Relaxed structures from a DFT study of the B20 CoSi(001) / 7.8 N atoms per nm² / B20 CoSi(001) junction

They can include metastable forms and reference structures, such as a clean host or a free molecule. Learned potentials proposed many of the starting structures, and made any amorphous part.

The stack (Co79N6Si79), relaxed in r2SCAN under constraints:
164
Lattice="8.7648 0 0 0 8.7648 0 0 0 37" pbc="T T F"
Si 0.047 0.868 6.547
Si 4.429 0.868 6.547
Co 0.915 3.106 6.5
Co 5.297 3.106 6.5
Si 0.047 5.25 6.547
Si 4.429 5.25 6.547
Co 0.915 7.488 6.5
Co 5.297 7.488 6.5
Co 2.191 0.915 7.415
Co 6.574 0.915 7.415
Si 3.059 3.059 7.368
Si 7.441 3.059 7.368
Co 2.191 5.297 7.415
Co 6.574 5.297 7.415
Si 3.059 7.441 7.368
Si 7.441 7.441 7.368
Co 0 0 8.691
Co 4.382 0 8.691
Si 0.868 2.238 8.738
Si 5.25 2.238 8.738
Co 0 4.382 8.691
Co 4.382 4.382 8.691
Si 0.868 6.621 8.738
Si 5.25 6.621 8.738
Si 2.238 0.047 9.559
Si 6.621 0.047 9.559
Co 3.106 2.191 9.606
Co 7.488 2.191 9.606
Si 2.238 4.429 9.559
Si 6.621 4.429 9.559
Co 3.106 6.574 9.606
Co 7.488 6.574 9.606
Si 0.046 0.865 10.919
Co 0.914 3.083 10.893
Co 5.292 3.107 10.898
Si 0.037 5.225 10.906
Si 4.439 5.254 10.943
Co 0.923 7.48 10.863
Co 5.289 7.498 10.901
Si 4.434 0.872 10.957
Co 2.21 5.272 11.744
Si 7.415 7.425 11.743
Co 2.195 0.927 11.781
Co 6.574 0.914 11.832
Si 7.424 3.049 11.765
Si 3.06 3.058 11.765
Co 6.56 5.3 11.818
Si 3.068 7.455 11.769
Co 8.709 4.388 13.032
Si 0.834 6.547 12.986
Co 8.738 8.701 13.002
Co 4.417 0.028 13.136
Co 4.407 4.386 13.105
Si 0.809 2.163 13.173
Si 5.272 2.28 13.159
Si 5.296 6.672 13.17
Si 2.184 0.068 13.922
Si 2.241 4.465 13.883
Co 3.162 6.554 13.946
Co 3.122 2.139 14.033
Co 7.421 2.272 14.021
Si 6.611 4.406 14.044
Co 7.469 6.524 14.033
Si 6.732 0.099 14.063
Co 0.921 7.347 14.977
Co 0.892 3.235 15.118
Co 0.197 0.88 15.312
Si 4.612 0.944 15.325
Si 4.575 5.388 15.35
Si 0.031 5.256 15.438
Co 5.285 3.107 15.501
Co 5.522 7.5 15.474
Si 2.784 2.888 16.116
Co 2.252 5.457 16.054
Si 7.778 7.689 16.102
Si 7.729 2.926 16.319
Si 2.608 7.624 16.251
Co 6.678 0.96 16.404
Co 6.656 5.138 16.374
N 4.098 8.443 16.393
N 3.855 4.218 16.485
Si 0.934 1.22 17.384
N 2.436 2.108 17.568
Co 0.228 4.306 17.654
N 1.806 8.35 17.711
N 8.139 7.43 17.823
N 1.889 5.511 17.888
Si 5.611 2.011 18.014
Co 4.782 4.127 18.126
Si 5.615 6.287 18.091
Co 4.941 8.443 18.077
Si 0.966 6.927 18.39
Si 7.038 4.119 18.702
Si 7.114 8.62 18.696
Co 8.012 1.884 18.795
Si 2.607 4.205 18.981
Co 3.598 1.996 19.071
Si 2.905 8.522 19.105
Co 7.774 6.135 19.185
Co 3.584 6.313 19.155
Co 5.781 2.876 20.197
Co 5.773 7.291 20.25
Si 0.486 0.673 20.331
Si 4.936 0.655 20.322
Co 1.339 2.905 20.339
Si 4.885 4.979 20.343
Si 0.459 4.988 20.402
Co 1.319 7.274 20.493
Si 7.902 2.818 21.078
Co 2.621 0.68 21.21
Co 7.04 0.692 21.184
Si 3.489 2.823 21.19
Si 3.506 7.19 21.241
Si 7.859 7.223 21.209
Co 6.96 5.047 21.252
Co 2.607 5.059 21.253
Si 5.715 2.004 22.532
Co 0.426 4.127 22.538
Co 4.831 4.128 22.496
Co 4.837 8.541 22.486
Co 0.438 8.556 22.54
Si 1.302 2.003 22.554
Si 1.289 6.357 22.614
Si 5.692 6.39 22.56
Co 3.561 1.949 23.405
Co 7.922 1.955 23.413
Si 2.688 4.182 23.387
Si 7.064 4.182 23.381
Co 3.557 6.331 23.43
Co 7.91 6.342 23.433
Si 2.681 8.578 23.373
Si 7.056 8.588 23.367
Co 1.359 2.864 24.706
Co 5.741 2.864 24.706
Co 1.359 7.246 24.706
Co 5.741 7.246 24.706
Si 0.491 0.626 24.753
Si 4.873 0.626 24.753
Si 0.491 5.008 24.753
Si 4.873 5.008 24.753
Co 2.635 0.673 25.62
Co 7.018 0.673 25.62
Si 3.503 2.817 25.573
Si 7.885 2.817 25.573
Co 2.635 5.055 25.62
Co 7.018 5.055 25.62
Si 3.503 7.199 25.573
Si 7.885 7.199 25.573
Si 1.311 1.996 26.944
Si 5.694 1.996 26.944
Co 0.444 4.141 26.897
Co 4.826 4.141 26.897
Si 1.311 6.379 26.944
Si 5.694 6.379 26.944
Co 0.444 8.523 26.897
Co 4.826 8.523 26.897
Co 3.55 1.949 27.812
Co 7.932 1.949 27.812
Si 2.682 4.188 27.765
Si 7.065 4.188 27.765
Co 3.55 6.332 27.812
Co 7.932 6.332 27.812
Si 2.682 8.57 27.765
Si 7.065 8.57 27.765

The stack (Co84N6Si84), relaxed in r2SCAN under constraints:
174
Lattice="8.7648 0 0 0 8.7648 0 0 0 37" pbc="T T F"
Si 0.047 0.868 6.547
Si 4.429 0.868 6.547
Co 0.915 3.106 6.5
Co 5.297 3.106 6.5
Si 0.047 5.25 6.547
Si 4.429 5.25 6.547
Co 0.915 7.488 6.5
Co 5.297 7.488 6.5
Co 2.191 0.915 7.415
Co 6.574 0.915 7.415
Si 3.059 3.059 7.368
Si 7.441 3.059 7.368
Co 2.191 5.297 7.415
Co 6.574 5.297 7.415
Si 3.059 7.441 7.368
Si 7.441 7.441 7.368
Co 0 0 8.691
Co 4.382 0 8.691
Si 0.868 2.238 8.738
Si 5.25 2.238 8.738
Co 0 4.382 8.691
Co 4.382 4.382 8.691
Si 0.868 6.621 8.738
Si 5.25 6.621 8.738
Si 2.238 0.047 9.559
Si 6.621 0.047 9.559
Co 3.106 2.191 9.606
Co 7.488 2.191 9.606
Si 2.238 4.429 9.559
Si 6.621 4.429 9.559
Co 3.106 6.574 9.606
Co 7.488 6.574 9.606
Si 0.046 0.864 10.932
Si 4.43 0.865 10.923
Co 0.916 3.103 10.893
Co 5.293 3.102 10.891
Si 0.051 5.243 10.942
Si 4.433 5.243 10.937
Co 0.912 7.477 10.89
Co 5.3 7.482 10.886
Si 3.052 7.428 11.744
Co 2.181 0.908 11.784
Co 6.572 0.921 11.788
Si 3.059 3.051 11.761
Si 7.441 3.065 11.752
Co 2.2 5.285 11.802
Co 6.583 5.293 11.799
Si 7.444 7.435 11.753
Co 4.364 8.751 13.041
Si 5.23 2.237 13.127
Co 0.003 4.372 13.092
Co 4.383 4.386 13.1
Si 0.877 6.593 13.137
Si 5.257 6.618 13.1
Co 8.744 8.759 13.072
Si 0.875 2.229 13.153
Si 2.242 0.046 13.92
Si 6.603 0.057 13.924
Co 3.106 2.153 13.969
Co 7.465 2.197 13.973
Si 2.249 4.384 13.962
Si 6.659 4.457 13.984
Co 3.096 6.526 14.033
Co 7.527 6.576 14.035
Co 0.905 7.547 15.248
Co 5.282 7.493 15.192
Co 0.989 3.111 15.311
Co 5.332 3.138 15.26
Si 4.489 5.288 15.311
Si 0.033 0.929 15.375
Si 4.428 0.87 15.372
Si 0.201 5.296 15.449
Co 6.568 0.929 16.122
Si 7.441 2.997 16.133
Si 3.119 7.485 16.118
Si 7.421 7.634 16.099
Co 2.247 0.836 16.184
Co 6.674 5.257 16.233
N 3.962 4.081 16.516
Si 2.464 3.256 17.004
Co 0.04 4.085 17.399
Si 0.859 8.175 17.4
N 7.131 6.691 17.527
N 3.25 1.762 17.557
N 3.403 6.733 17.632
Co 8.692 1.451 17.674
Si 5.18 4.462 17.737
Co 5.293 6.746 17.699
Co 6.566 0.456 18.536
N 1.883 4.227 18.471
N 0.871 6.817 18.524
Co 2.277 0.634 18.648
Si 8.176 5.873 18.649
Si 4.581 1.479 18.729
Si 6.948 2.612 18.721
Si 2.397 5.972 18.781
Co 4.919 3.602 19.729
Co 0.063 3.751 19.706
Si 5.476 5.967 19.84
Co 4.558 8.128 19.771
Co 0.25 8.223 19.772
Si 0.967 1.679 19.899
Si 2.572 3.84 20.259
Si 2.464 8.188 20.639
Si 6.765 8.232 20.553
Co 3.351 1.642 20.683
Co 7.682 1.564 20.762
Si 6.858 3.89 20.791
Co 3.387 5.92 20.768
Co 7.629 6.002 20.773
Si 4.691 0.323 21.941
Co 1.177 2.635 21.907
Si 0.379 4.757 21.896
Si 0.278 0.288 22.017
Co 5.526 2.526 22.05
Si 4.677 4.636 22.049
Co 1.145 6.943 22.01
Co 5.512 6.925 22.009
Si 3.29 2.528 22.817
Co 2.409 0.387 22.871
Co 6.788 0.359 22.898
Si 7.678 2.502 22.858
Co 2.423 4.757 22.917
Co 6.805 4.755 22.947
Si 3.285 6.899 22.853
Si 7.677 6.901 22.863
Co 0.25 3.837 24.136
Si 1.111 1.706 24.2
Si 5.48 1.683 24.229
Co 4.618 3.828 24.207
Si 1.101 6.079 24.214
Si 5.476 6.077 24.23
Co 0.239 8.234 24.184
Co 4.619 8.226 24.162
Si 2.476 3.884 25.035
Si 2.479 8.272 25.028
Si 6.859 8.267 25.039
Co 3.338 1.645 25.081
Co 7.736 1.647 25.087
Si 6.878 3.878 25.05
Co 3.343 6.034 25.092
Co 7.735 6.027 25.091
Si 0.292 0.317 26.414
Si 4.674 0.317 26.414
Co 1.16 2.555 26.367
Co 5.542 2.555 26.367
Si 0.292 4.699 26.414
Si 4.674 4.699 26.414
Co 1.16 6.938 26.367
Co 5.542 6.938 26.367
Si 3.304 2.508 27.234
Si 7.686 2.508 27.234
Si 3.304 6.891 27.234
Si 7.686 6.891 27.234
Co 2.436 0.364 27.281
Co 6.819 0.364 27.281
Co 2.436 4.746 27.281
Co 6.819 4.746 27.281
Si 1.113 1.688 28.605
Si 5.495 1.688 28.605
Co 0.245 3.832 28.558
Co 4.627 3.832 28.558
Si 1.113 6.07 28.605
Si 5.495 6.07 28.605
Co 0.245 8.214 28.558
Co 4.627 8.214 28.558
Si 2.483 3.879 29.425
Si 6.866 3.879 29.425
Si 2.483 8.261 29.425
Si 6.866 8.261 29.425
Co 3.351 1.641 29.473
Co 7.733 1.641 29.473
Co 3.351 6.023 29.473
Co 7.733 6.023 29.473

The stack (Co80N6Si80), relaxed in r2SCAN under constraints:
166
Lattice="8.7648 0 0 0 8.7648 0 0 0 37" pbc="T T F"
Si 0.047 0.868 6.547
Si 4.429 0.868 6.547
Co 0.915 3.106 6.5
Co 5.297 3.106 6.5
Si 0.047 5.25 6.547
Si 4.429 5.25 6.547
Co 0.915 7.488 6.5
Co 5.297 7.488 6.5
Co 2.191 0.915 7.415
Co 6.574 0.915 7.415
Si 3.059 3.059 7.368
Si 7.441 3.059 7.368
Co 2.191 5.297 7.415
Co 6.574 5.297 7.415
Si 3.059 7.441 7.368
Si 7.441 7.441 7.368
Co 0 0 8.691
Co 4.382 0 8.691
Si 0.868 2.238 8.738
Si 5.25 2.238 8.738
Co 0 4.382 8.691
Co 4.382 4.382 8.691
Si 0.868 6.621 8.738
Si 5.25 6.621 8.738
Si 2.238 0.047 9.559
Si 6.621 0.047 9.559
Co 3.106 2.191 9.606
Co 7.488 2.191 9.606
Si 2.238 4.429 9.559
Si 6.621 4.429 9.559
Co 3.106 6.574 9.606
Co 7.488 6.574 9.606
Si 0.046 0.861 10.937
Si 4.431 0.863 10.931
Co 0.909 3.1 10.888
Co 5.295 3.101 10.886
Si 0.049 5.25 10.936
Si 4.432 5.251 10.93
Co 0.914 7.484 10.892
Co 5.301 7.484 10.889
Si 3.055 3.06 11.742
Si 7.437 3.055 11.749
Co 2.188 0.914 11.796
Co 6.574 0.909 11.797
Co 2.187 5.302 11.792
Co 6.575 5.296 11.793
Si 3.052 7.438 11.753
Si 7.442 7.434 11.759
Si 0.859 2.23 13.129
Si 5.245 2.232 13.116
Co 4.361 4.396 13.062
Co 8.74 4.383 13.074
Si 5.255 6.623 13.128
Co 4.356 8.754 13.064
Co 8.745 8.751 13.083
Si 0.876 6.621 13.162
Co 3.111 2.187 13.947
Si 2.228 4.451 13.937
Si 2.242 0.074 13.967
Si 6.633 0.069 13.973
Co 7.489 2.178 13.981
Si 6.616 4.438 13.954
Co 3.11 6.61 14.014
Co 7.501 6.575 14.021
Co 0.891 3.134 15.214
Co 5.266 3.132 15.189
Co 5.339 7.532 15.193
Si 4.413 5.294 15.342
Co 0.964 7.558 15.276
Si 4.382 0.85 15.412
Si 8.763 0.875 15.415
Si 0.003 5.258 15.403
Si 3.067 3.174 16.057
Si 7.438 3.172 16.138
Co 2.157 5.384 16.075
Co 2.196 0.939 16.204
Co 6.561 0.957 16.21
Co 6.533 5.325 16.152
Si 7.468 7.422 16.287
Si 3.185 7.531 16.327
Co 0.078 1.971 17.455
Co 4.416 2.067 17.483
Co 3.925 5.122 17.729
Si 0.811 8.607 17.708
N 5.746 0.744 17.933
N 1.761 5.055 17.882
N 5.865 5.051 17.93
N 3.985 7.134 17.904
N 8.358 7.368 17.908
Si 2.448 1.555 18.427
Si 5.528 3.48 18.722
Si 1.058 3.575 18.65
Si 5.302 8.002 18.714
Si 7.236 1.165 18.834
Co 0.12 5.787 18.837
N 1.829 0.014 19.127
Si 6.706 5.518 19.421
Co 7.73 3.231 19.596
Co 3.365 3.266 19.619
Si 2.442 5.52 19.553
Co 7.463 7.619 19.59
Co 3.233 7.548 19.698
Si 4.579 1.903 20.916
Co 1.086 4.233 20.869
Co 5.519 4.223 20.916
Co 5.443 8.574 20.942
Co 1.083 8.668 20.889
Si 0.228 1.984 20.967
Si 4.604 6.336 21.008
Si 0.234 6.45 20.961
Si 3.255 4.142 21.741
Si 7.63 4.147 21.739
Si 7.605 8.588 21.677
Co 6.716 2.011 21.833
Co 6.739 6.415 21.84
Si 3.228 8.581 21.763
Co 2.348 2.026 21.864
Co 2.342 6.385 21.866
Co 0.177 1.085 23.093
Co 4.576 1.095 23.125
Si 1.047 3.348 23.139
Si 5.434 3.319 23.147
Co 0.166 5.476 23.083
Co 4.574 5.457 23.12
Si 1.039 7.726 23.137
Si 5.425 7.714 23.149
Si 2.425 1.142 23.967
Si 6.808 1.136 23.957
Co 3.294 3.288 24.009
Co 7.681 3.28 24.008
Si 2.423 5.519 23.969
Si 6.812 5.522 23.965
Co 3.288 7.673 24.008
Co 7.677 7.671 24.008
Si 0.231 1.957 25.339
Si 4.614 1.957 25.339
Co 1.099 4.195 25.292
Co 5.481 4.195 25.292
Si 0.231 6.339 25.339
Si 4.614 6.339 25.339
Co 1.099 8.577 25.292
Co 5.481 8.577 25.292
Co 2.375 2.004 26.206
Co 6.758 2.004 26.206
Si 3.243 4.148 26.159
Si 7.625 4.148 26.159
Co 2.375 6.386 26.206
Co 6.758 6.386 26.206
Si 3.243 8.53 26.159
Si 7.625 8.53 26.159
Co 0.184 1.089 27.483
Co 4.566 1.089 27.483
Si 1.052 3.328 27.53
Si 5.434 3.328 27.53
Co 0.184 5.472 27.483
Co 4.566 5.472 27.483
Si 1.052 7.71 27.53
Si 5.434 7.71 27.53
Si 2.422 1.136 28.35
Si 6.805 1.136 28.35
Co 3.29 3.28 28.397
Co 7.672 3.28 28.397
Si 2.422 5.519 28.35
Si 6.805 5.519 28.35
Co 3.29 7.663 28.397
Co 7.672 7.663 28.397

The stack (Co80N6Si80), relaxed in r2SCAN under constraints:
166
Lattice="8.7648 0 0 0 8.7648 0 0 0 37" pbc="T T F"
Si 0.047 0.868 6.547
Si 4.429 0.868 6.547
Co 0.915 3.106 6.5
Co 5.297 3.106 6.5
Si 0.047 5.25 6.547
Si 4.429 5.25 6.547
Co 0.915 7.488 6.5
Co 5.297 7.488 6.5
Co 2.191 0.915 7.415
Co 6.574 0.915 7.415
Si 3.059 3.059 7.368
Si 7.441 3.059 7.368
Co 2.191 5.297 7.415
Co 6.574 5.297 7.415
Si 3.059 7.441 7.368
Si 7.441 7.441 7.368
Co 0 0 8.691
Co 4.382 0 8.691
Si 0.868 2.238 8.738
Si 5.25 2.238 8.738
Co 0 4.382 8.691
Co 4.382 4.382 8.691
Si 0.868 6.621 8.738
Si 5.25 6.621 8.738
Si 2.238 0.047 9.559
Si 6.621 0.047 9.559
Co 3.106 2.191 9.606
Co 7.488 2.191 9.606
Si 2.238 4.429 9.559
Si 6.621 4.429 9.559
Co 3.106 6.574 9.606
Co 7.488 6.574 9.606
Si 0.046 0.864 10.935
Si 4.427 0.864 10.929
Co 0.91 3.102 10.889
Co 5.292 3.103 10.885
Si 4.427 5.246 10.934
Si 0.05 5.25 10.94
Co 0.913 7.484 10.89
Co 5.295 7.481 10.889
Si 7.438 3.062 11.749
Co 2.185 0.911 11.797
Co 6.57 0.914 11.787
Si 3.05 3.057 11.752
Co 2.189 5.298 11.799
Co 6.574 5.294 11.794
Si 3.05 7.433 11.757
Si 7.437 7.437 11.754
Si 0.867 2.232 13.136
Si 5.238 2.236 13.119
Co 4.354 4.386 13.076
Co 8.749 4.39 13.083
Si 5.236 6.606 13.12
Co 4.355 8.756 13.058
Co 8.752 8.75 13.076
Si 0.881 6.626 13.158
Si 6.624 0.069 13.942
Si 2.233 0.05 13.959
Co 3.106 2.189 13.971
Co 7.482 2.196 13.961
Si 6.614 4.448 13.962
Si 2.25 4.46 13.979
Co 3.095 6.59 14.024
Co 7.499 6.583 14.005
Co 0.95 3.138 15.211
Co 5.256 3.137 15.201
Co 5.329 7.5 15.17
Si 0.047 5.313 15.342
Co 0.941 7.54 15.339
Si 4.374 0.829 15.363
Si 0.016 0.859 15.368
Si 4.393 5.267 15.415
Co 2.209 0.904 16.144
Co 6.528 0.979 16.117
Si 7.415 3.144 16.098
Si 3.068 3.185 16.197
Co 2.19 5.4 16.226
Co 6.544 5.352 16.152
Si 3.303 7.499 16.34
Si 7.405 7.52 16.254
Co 0.121 1.972 17.339
Co 0.05 4.462 17.425
Co 4.336 1.81 17.482
Si 0.937 7.574 17.717
N 5.72 4.885 17.83
N 5.799 0.646 17.882
N 1.258 5.865 17.976
N 3.983 7.204 18.016
N 8 7.91 17.986
Si 2.322 1.247 18.35
Si 7.43 0.843 18.482
Si 5.404 3.343 18.651
Si 7.183 5.304 18.706
Co 4.268 5.501 18.839
Si 5.261 8.049 18.822
Si 1.055 3.147 18.92
N 1.693 8.496 19.047
Si 2.133 5.356 19.425
Co 7.645 3.009 19.539
Co 3.219 3.069 19.592
Co 7.314 7.335 19.679
Co 3.108 7.4 19.731
Co 0.946 8.423 20.84
Si 4.467 1.687 20.868
Co 5.331 3.979 20.864
Co 0.989 4.051 20.941
Si 0.037 6.182 20.943
Si 0.068 1.738 20.961
Si 4.551 6.145 20.967
Co 5.32 8.381 21.013
Si 7.465 3.978 21.647
Si 3.136 3.938 21.739
Si 7.469 8.366 21.703
Co 2.21 1.811 21.849
Co 6.591 1.817 21.826
Co 2.182 6.189 21.837
Si 3.078 8.364 21.779
Co 6.595 6.194 21.901
Co 0.048 0.867 23.09
Co 4.435 0.896 23.107
Si 0.907 3.124 23.14
Si 5.297 3.125 23.116
Co 4.428 5.25 23.104
Co 0.026 5.254 23.096
Si 0.889 7.5 23.12
Si 5.281 7.5 23.175
Si 6.667 0.931 23.949
Si 2.284 0.931 23.959
Co 3.162 3.071 24.004
Co 7.545 3.07 23.998
Si 2.28 5.306 23.95
Si 6.675 5.298 23.977
Co 3.136 7.459 24.007
Co 7.544 7.462 24.017
Si 0.089 1.744 25.336
Si 4.471 1.744 25.336
Co 0.957 3.982 25.289
Co 5.339 3.982 25.289
Si 0.089 6.127 25.336
Si 4.471 6.127 25.336
Co 0.957 8.365 25.289
Co 5.339 8.365 25.289
Co 2.233 1.791 26.203
Co 6.615 1.791 26.203
Si 3.101 3.935 26.156
Si 7.483 3.935 26.156
Co 2.233 6.174 26.203
Co 6.615 6.174 26.203
Si 3.101 8.318 26.156
Si 7.483 8.318 26.156
Co 0.042 0.877 27.48
Co 4.424 0.877 27.48
Si 0.909 3.115 27.527
Si 5.292 3.115 27.527
Co 0.042 5.259 27.48
Co 4.424 5.259 27.48
Si 0.909 7.497 27.527
Si 5.292 7.497 27.527
Si 2.28 0.924 28.347
Si 6.663 0.924 28.347
Si 2.28 5.306 28.347
Si 6.663 5.306 28.347
Co 3.148 3.068 28.395
Co 7.53 3.068 28.395
Co 3.148 7.45 28.395
Co 7.53 7.45 28.395

The stack (Co85N6Si85), relaxed in r2SCAN under constraints:
176
Lattice="8.7648 0 0 0 8.7648 0 0 0 37" pbc="T T F"
Si 0.047 0.868 6.547
Si 4.429 0.868 6.547
Co 0.915 3.106 6.5
Co 5.297 3.106 6.5
Si 0.047 5.25 6.547
Si 4.429 5.25 6.547
Co 0.915 7.488 6.5
Co 5.297 7.488 6.5
Co 2.191 0.915 7.415
Co 6.574 0.915 7.415
Si 3.059 3.059 7.368
Si 7.441 3.059 7.368
Co 2.191 5.297 7.415
Co 6.574 5.297 7.415
Si 3.059 7.441 7.368
Si 7.441 7.441 7.368
Co 0 0 8.691
Co 4.382 0 8.691
Si 0.868 2.238 8.738
Si 5.25 2.238 8.738
Co 0 4.382 8.691
Co 4.382 4.382 8.691
Si 0.868 6.621 8.738
Si 5.25 6.621 8.738
Si 2.238 0.047 9.559
Si 6.621 0.047 9.559
Co 3.106 2.191 9.606
Co 7.488 2.191 9.606
Si 2.238 4.429 9.559
Si 6.621 4.429 9.559
Co 3.106 6.574 9.606
Co 7.488 6.574 9.606
Si 0.042 0.861 10.926
Si 4.43 0.865 10.923
Co 0.91 3.099 10.892
Co 5.289 3.1 10.896
Si 0.047 5.245 10.931
Si 4.434 5.243 10.932
Co 0.908 7.48 10.892
Co 5.299 7.482 10.888
Si 3.051 7.432 11.742
Co 2.185 0.909 11.788
Co 6.569 0.917 11.797
Si 3.058 3.054 11.762
Si 7.435 3.06 11.752
Co 2.195 5.294 11.784
Co 6.581 5.289 11.802
Si 7.44 7.428 11.753
Si 0.847 2.224 13.105
Si 5.221 2.239 13.13
Co 4.382 4.397 13.097
Co 8.747 4.391 13.073
Si 0.865 6.597 13.134
Si 5.252 6.613 13.095
Co 4.365 8.748 13.052
Co 8.735 8.758 13.073
Si 2.232 0.04 13.915
Si 6.601 0.043 13.932
Si 2.228 4.407 13.914
Co 3.097 2.172 14.009
Co 7.438 2.168 13.993
Si 6.667 4.444 13.998
Co 3.084 6.526 14.033
Co 7.514 6.558 14.05
Co 0.893 3.121 15.178
Co 5.362 3.128 15.248
Co 5.293 7.485 15.199
Si 4.423 0.807 15.3
Si 0.014 0.917 15.314
Si 4.53 5.302 15.294
Co 0.879 7.561 15.259
Si 0.209 5.325 15.468
Si 3.074 7.419 16.134
Si 7.396 7.566 16.129
Co 2.24 0.8 16.169
Si 7.459 3.029 16.197
Co 6.665 5.206 16.328
Co 6.473 0.921 16.384
Si 2.621 3.039 16.447
N 4 4.078 16.463
Co 0.143 1.695 17.441
Co 0.255 4.205 17.397
Si 0.836 8.302 17.404
N 7.085 6.628 17.572
N 3.321 6.68 17.644
N 3.239 1.781 17.651
Co 5.235 6.738 17.727
Si 5.011 4.478 17.87
Si 4.853 1.059 17.969
Co 6.523 2.795 18.45
Si 7.38 0.706 18.621
N 1.489 4.7 18.638
N 0.769 7.082 18.642
Co 2.199 3.057 18.744
Si 8.193 5.932 18.722
Co 2.261 0.678 18.78
Si 2.317 6.234 18.947
Co 4.565 8.447 19.848
Co 0.224 3.993 19.923
Si 5.363 6.176 19.925
Co 4.545 3.929 19.968
Co 0.107 8.369 19.963
Si 0.917 1.801 20.057
Si 5.398 1.799 20.163
Si 6.736 4.003 20.633
Si 6.73 8.329 20.747
Si 2.415 4.088 20.848
Si 2.399 8.345 20.806
Co 3.237 1.786 20.946
Co 7.596 1.77 20.875
Co 7.537 6.096 20.866
Co 3.307 6.185 20.934
Si 0.227 4.898 22.105
Si 0.165 0.447 22.197
Si 4.546 0.461 22.211
Co 1.027 2.716 22.163
Co 5.437 2.738 22.197
Si 4.609 4.86 22.197
Co 1.046 7.099 22.19
Co 5.428 7.118 22.151
Si 3.177 2.686 23.033
Si 7.574 2.687 23.015
Si 7.586 7.039 22.996
Si 3.181 7.062 23.041
Co 2.304 0.529 23.072
Co 6.694 0.522 23.062
Co 2.326 4.918 23.076
Co 6.699 4.91 23.085
Co 0.139 4.007 24.33
Si 5.385 1.847 24.4
Si 0.991 1.857 24.392
Co 4.517 3.996 24.36
Si 0.994 6.236 24.39
Si 5.386 6.232 24.396
Co 0.127 8.382 24.355
Co 4.519 8.377 24.361
Si 2.369 4.046 25.214
Si 6.764 4.043 25.211
Si 2.369 8.428 25.214
Si 6.757 8.424 25.208
Co 3.235 1.808 25.257
Co 7.619 1.807 25.257
Co 3.24 6.187 25.261
Co 7.623 6.188 25.257
Co 1.049 2.715 26.539
Co 5.432 2.715 26.539
Co 1.049 7.098 26.539
Co 5.432 7.098 26.539
Si 0.182 0.477 26.587
Si 4.564 0.477 26.587
Si 0.182 4.859 26.587
Si 4.564 4.859 26.587
Si 3.193 2.668 27.407
Si 7.576 2.668 27.407
Si 3.193 7.05 27.407
Si 7.576 7.05 27.407
Co 2.326 0.524 27.454
Co 6.708 0.524 27.454
Co 2.326 4.906 27.454
Co 6.708 4.906 27.454
Co 0.135 3.992 28.731
Co 4.517 3.992 28.731
Co 0.135 8.374 28.731
Co 4.517 8.374 28.731
Si 1.002 1.848 28.778
Si 5.385 1.848 28.778
Si 1.002 6.23 28.778
Si 5.385 6.23 28.778
Co 3.24 1.8 29.645
Co 7.623 1.8 29.645
Si 2.373 4.039 29.598
Si 6.755 4.039 29.598
Co 3.24 6.183 29.645
Co 7.623 6.183 29.645
Si 2.373 8.421 29.598
Si 6.755 8.421 29.598
